Relaxed surfaces of Y3MnCo8 (R-3m)

Miller indices refer to the conventional cell with roughly a = 5.0 Å, c = 24.6 Å. A slab's termination, or an adsorbate's site, needn't be the most stable one. Unless it was free, the lattice is the bulk crystal's, which may come from another functional.

A (01-12) slab with N added as an adsorbate (48 Co, 6 Mn, 1 N and 18 Y atoms, net moment 87.3 μB), relaxed in r2SCAN with the first 38 atoms held:
73
Lattice="5.0626 8.5566 0 -5.0626 8.5566 0 0 0 26.3814" pbc="T T F"
Y 0 5.213 6.288
Y 0 13.769 6.288
Co -1.287 2.345 6.562
Co 1.287 2.345 6.562
Co -1.287 10.901 6.562
Co 1.287 10.901 6.562
Co -2.531 8.78 6.84
Co 2.531 8.78 6.84
Co -2.531 6.52 7.275
Co 2.531 6.52 7.275
Mn -2.531 12.732 7.673
Mn 2.531 12.732 7.673
Y 0 8.381 7.84
Y 0 16.938 7.84
Co -2.531 10.242 8.618
Co 2.531 10.242 8.618
Y 0 3.122 8.901
Y 0 11.678 8.901
Co -1.201 5.897 9.13
Co 1.201 5.897 9.13
Co -1.201 14.454 9.13
Co 1.201 14.454 9.13
Co -2.531 7.914 9.365
Co 2.531 7.914 9.365
Co 0 7.448 10.571
Co -3.808 9.571 10.58
Co -1.255 9.571 10.58
Co 1.255 9.571 10.58
Co 3.808 9.571 10.58
Co 0 16.005 10.571
Y -2.531 12.438 10.736
Y 2.531 12.438 10.736
Co 0 5.199 11.273
Co 0 13.755 11.273
Mn 0 2.781 11.941
Y -2.531 7.059 11.941
Y 2.531 7.059 11.941
Mn 0 11.337 11.941
Co 0 0.368 12.611
Co 0 8.915 12.598
Y -2.546 10.239 13.152
Y 2.546 10.239 13.152
Co -1.24 4.525 13.315
Co 1.24 4.525 13.315
Co 0 6.656 13.311
Co -1.252 13.105 13.286
Co 1.252 13.105 13.286
Co 0 15.243 13.29
Co -2.519 6.189 14.513
Co 2.519 6.189 14.513
Co -1.191 8.214 14.734
Co 1.191 8.214 14.734
Co -3.863 8.213 14.758
Co 3.863 8.213 14.758
Y 0 10.99 14.969
Y 0 2.372 15.098
Co -2.522 12.444 15.239
Co 2.522 12.444 15.239
Y 0 14.232 15.999
Y 0 5.702 16.064
Mn -2.452 9.949 16.203
Mn 2.452 9.949 16.203
Co -2.507 7.61 16.583
Co 2.507 7.61 16.583
Co -2.552 5.381 17.011
Co 2.552 5.381 17.011
Co -1.503 3.266 17.32
Co 1.503 3.266 17.32
Co -1.213 11.78 17.361
Co 1.213 11.78 17.361
N 0 2.293 17.606
Y 0 8.875 17.603
Y 0 0.158 17.705

A (01-12) slab (48 Co, 6 Mn and 18 Y atoms, net moment 87.5 μB), relaxed in r2SCAN with the first 38 atoms held:
72
Lattice="5.0626 8.5566 0 -5.0626 8.5566 0 0 0 26.3814" pbc="T T F"
Y 0 5.213 6.288
Y 0 13.769 6.288
Co -1.287 2.345 6.562
Co 1.287 2.345 6.562
Co -1.287 10.901 6.562
Co 1.287 10.901 6.562
Co -2.531 8.78 6.84
Co 2.531 8.78 6.84
Co -2.531 6.52 7.275
Co 2.531 6.52 7.275
Mn -2.531 12.732 7.673
Mn 2.531 12.732 7.673
Y 0 8.381 7.84
Y 0 16.938 7.84
Co -2.531 10.242 8.618
Co 2.531 10.242 8.618
Y 0 3.122 8.901
Y 0 11.678 8.901
Co -1.201 5.897 9.13
Co 1.201 5.897 9.13
Co -1.201 14.454 9.13
Co 1.201 14.454 9.13
Co -2.531 7.914 9.365
Co 2.531 7.914 9.365
Co 0 7.448 10.571
Co -3.808 9.571 10.58
Co -1.255 9.571 10.58
Co 1.255 9.571 10.58
Co 3.808 9.571 10.58
Co 0 16.005 10.571
Y -2.531 12.438 10.736
Y 2.531 12.438 10.736
Co 0 5.199 11.273
Co 0 13.755 11.273
Mn 0 2.781 11.941
Y -2.531 7.059 11.941
Y 2.531 7.059 11.941
Mn 0 11.337 11.941
Co 0 0.361 12.61
Co 0 8.919 12.608
Y -2.532 10.236 13.148
Y 2.532 10.236 13.148
Co -1.254 4.545 13.303
Co 1.254 4.545 13.303
Co 0 6.672 13.313
Co -1.256 13.102 13.301
Co 1.256 13.102 13.301
Co 0 15.227 13.311
Co -2.531 6.2 14.519
Co 2.531 6.2 14.519
Co -3.861 8.218 14.753
Co -1.202 8.219 14.754
Co 1.202 8.219 14.754
Co 3.861 8.218 14.753
Y 0 2.436 14.983
Y 0 10.992 14.979
Co -2.532 12.43 15.266
Co 2.532 12.43 15.266
Y 0 5.738 16.047
Y 0 14.292 16.042
Mn -2.532 9.941 16.214
Mn 2.532 9.941 16.214
Co -2.531 7.595 16.609
Co 2.531 7.595 16.609
Co -2.533 5.336 17.042
Co 2.533 5.336 17.042
Co -1.285 3.215 17.324
Co 1.285 3.215 17.324
Co -1.286 11.773 17.318
Co 1.286 11.773 17.318
Y 0 0.348 17.6
Y 0 8.914 17.6
